Relaxed structures: I41/amd Sn(100) on Cmcm BaPd(010)

9 cells of Sn(100) on 8 of BaPd(010), with [001] along [001]; the film is strained by +0.4% and −3.5% in the plane and +1.1% along its normal. The learned potential PET-MAD placed the film on the substrate, for up to three pairs of terminations. DFT then relaxed up to 6 Å on each side of the interface, with the rest of the substrate held and the rest of the film rigid, and the same atoms of each slab alone.

The interface (Ba32Pd32Sn72), relaxed in r2SCAN+rVV10:
136
Lattice="0 9.2219 0 -17.5788 0 0 0 0 34.56" pbc="T T F"
Ba -15.381 1.16 6.805
Ba -10.986 1.16 6.805
Ba -6.592 1.16 6.805
Ba -2.197 1.16 6.805
Ba -15.381 5.771 6.805
Ba -10.986 5.771 6.805
Ba -6.592 5.771 6.805
Ba -2.197 5.771 6.805
Pd -13.187 3.467 7.785
Pd -8.793 3.467 7.785
Pd -4.398 3.467 7.785
Pd -0.003 3.467 7.785
Pd -13.187 8.078 7.785
Pd -8.793 8.078 7.785
Pd -4.398 8.078 7.785
Pd -0.003 8.078 7.785
Pd -17.576 1.16 9.285
Pd -13.181 1.16 9.285
Pd -8.786 1.16 9.285
Pd -4.391 1.16 9.285
Pd -17.576 5.771 9.285
Pd -13.181 5.771 9.285
Pd -8.786 5.771 9.285
Pd -4.391 5.771 9.285
Ba -15.384 3.462 10.124
Ba -10.989 3.462 10.124
Ba -6.594 3.462 10.124
Ba -2.2 3.462 10.124
Ba -15.384 8.073 10.124
Ba -10.989 8.073 10.124
Ba -6.594 8.073 10.124
Ba -2.2 8.073 10.124
Ba -13.186 1.134 12.722
Ba -8.791 1.118 12.681
Ba -4.397 1.149 12.715
Ba -0.001 1.119 12.681
Ba -13.186 5.808 12.713
Ba -8.791 5.842 12.683
Ba -4.397 5.822 12.717
Ba -0.001 5.843 12.683
Pd -15.358 3.471 13.459
Pd -11.012 3.471 13.457
Pd -6.572 3.49 13.455
Pd -2.221 3.49 13.454
Pd -15.366 8.087 13.615
Pd -11.005 8.083 13.612
Pd -6.577 8.132 13.613
Pd -2.216 8.132 13.611
Pd -15.378 1.153 15.2
Pd -10.992 1.151 15.192
Pd -6.618 1.198 15.216
Pd -2.177 1.199 15.212
Pd -15.405 5.793 15.185
Pd -10.967 5.792 15.187
Pd -6.587 5.83 15.164
Pd -2.204 5.83 15.16
Ba -17.576 3.487 15.734
Ba -8.794 3.49 15.734
Ba -13.184 3.488 15.966
Ba -4.396 3.482 15.968
Ba -8.786 8.112 16.1
Ba -0.007 8.118 16.099
Ba -13.185 8.054 16.21
Ba -4.396 8.16 16.205
Sn -1.813 5.538 17.849
Sn -15.782 1.46 17.9
Sn -10.584 1.453 17.888
Sn -7.051 1.506 17.941
Sn -1.746 1.504 17.939
Sn -15.825 5.5 17.898
Sn -10.546 5.503 17.902
Sn -6.976 5.535 17.856
Sn -4.397 1.89 19.124
Sn -4.392 4.989 19.138
Sn -13.185 5.113 19.105
Sn -13.177 2.021 19.15
Sn -16.113 8.089 19.397
Sn -10.263 8.096 19.404
Sn -7.319 8.099 19.402
Sn -1.479 8.098 19.402
Sn -4.4 8.032 19.561
Sn -13.189 8.204 19.573
Sn -7.32 3.262 20.64
Sn -16.095 3.648 20.551
Sn -10.299 3.693 20.582
Sn -1.495 3.243 20.658
Sn -16.093 0.835 21.812
Sn -10.287 0.88 21.796
Sn -13.22 3.321 21.805
Sn -4.419 3.692 21.79
Sn -7.297 6.105 21.793
Sn -1.503 6.085 21.787
Sn -4.403 0.703 21.877
Sn -13.191 6.301 21.867
Sn -7.345 0.516 22.032
Sn -1.464 0.507 22.035
Sn -16.133 6.454 22.025
Sn -10.25 6.46 22.031
Sn -13.183 0.327 22.078
Sn -4.396 6.689 22.065
Sn -16.117 1.677 24.807
Sn -10.258 1.677 24.807
Sn -4.398 1.677 24.807
Sn -13.187 2.203 24.807
Sn -7.327 2.203 24.807
Sn -1.468 2.203 24.807
Sn -16.117 4.751 24.807
Sn -10.258 4.751 24.807
Sn -4.398 4.751 24.807
Sn -13.187 5.277 24.807
Sn -7.327 5.277 24.807
Sn -1.468 5.277 24.807
Sn -16.117 7.825 24.807
Sn -10.258 7.825 24.807
Sn -4.398 7.825 24.807
Sn -13.187 8.351 24.807
Sn -7.327 8.351 24.807
Sn -1.468 8.351 24.807
Sn -13.193 0.205 27.642
Sn -7.334 0.205 27.642
Sn -1.474 0.205 27.642
Sn -13.193 3.279 27.642
Sn -7.334 3.279 27.642
Sn -1.474 3.279 27.642
Sn -13.193 6.353 27.642
Sn -7.334 6.353 27.642
Sn -1.474 6.353 27.642
Sn -16.125 0.772 27.687
Sn -10.265 0.772 27.687
Sn -4.406 0.772 27.687
Sn -16.125 3.846 27.687
Sn -10.265 3.846 27.687
Sn -4.406 3.846 27.687
Sn -16.125 6.92 27.687
Sn -10.265 6.92 27.687
Sn -4.406 6.92 27.687

The strained slab of I41/amd Sn(100) alone (Sn72), relaxed in r2SCAN+rVV10:
72
Lattice="0 9.2219 0 -17.5788 0 0 0 0 22.4" pbc="T T F"
Sn -16.119 2.015 6.906
Sn -10.259 2.018 6.907
Sn -4.4 2.018 6.908
Sn -13.189 2.108 6.913
Sn -7.329 2.104 6.914
Sn -1.47 2.109 6.913
Sn -16.119 5.089 6.906
Sn -10.259 5.091 6.907
Sn -4.4 5.092 6.907
Sn -13.189 5.182 6.912
Sn -7.329 5.179 6.914
Sn -1.47 5.183 6.912
Sn -16.119 8.163 6.905
Sn -10.259 8.165 6.906
Sn -4.4 8.166 6.907
Sn -13.189 8.256 6.913
Sn -7.329 8.252 6.915
Sn -1.47 8.257 6.913
Sn -13.187 0.342 9.652
Sn -7.327 0.345 9.653
Sn -1.467 0.343 9.652
Sn -16.116 0.792 9.661
Sn -10.257 0.791 9.662
Sn -4.397 0.789 9.662
Sn -13.186 3.416 9.652
Sn -7.327 3.419 9.653
Sn -1.467 3.417 9.652
Sn -16.116 3.866 9.662
Sn -10.257 3.865 9.662
Sn -4.397 3.863 9.662
Sn -13.187 6.49 9.652
Sn -7.327 6.493 9.653
Sn -1.467 6.491 9.652
Sn -16.116 6.94 9.661
Sn -10.257 6.939 9.662
Sn -4.397 6.937 9.662
Sn -16.116 1.816 12.643
Sn -10.257 1.816 12.643
Sn -4.397 1.816 12.643
Sn -13.186 2.341 12.644
Sn -7.327 2.341 12.644
Sn -1.467 2.341 12.644
Sn -16.116 4.89 12.643
Sn -10.257 4.89 12.643
Sn -4.397 4.89 12.643
Sn -13.186 5.415 12.644
Sn -7.327 5.415 12.644
Sn -1.467 5.415 12.644
Sn -16.116 7.964 12.643
Sn -10.257 7.964 12.643
Sn -4.397 7.964 12.643
Sn -13.186 8.489 12.644
Sn -7.327 8.489 12.644
Sn -1.467 8.489 12.644
Sn -13.192 0.343 15.478
Sn -7.333 0.343 15.478
Sn -1.473 0.343 15.478
Sn -16.124 0.911 15.524
Sn -10.264 0.911 15.524
Sn -4.405 0.911 15.524
Sn -13.192 3.417 15.478
Sn -7.333 3.417 15.478
Sn -1.473 3.417 15.478
Sn -16.124 3.985 15.524
Sn -10.264 3.985 15.524
Sn -4.405 3.985 15.524
Sn -13.192 6.491 15.478
Sn -7.333 6.491 15.478
Sn -1.473 6.491 15.478
Sn -16.124 7.059 15.524
Sn -10.264 7.059 15.524
Sn -4.405 7.059 15.524
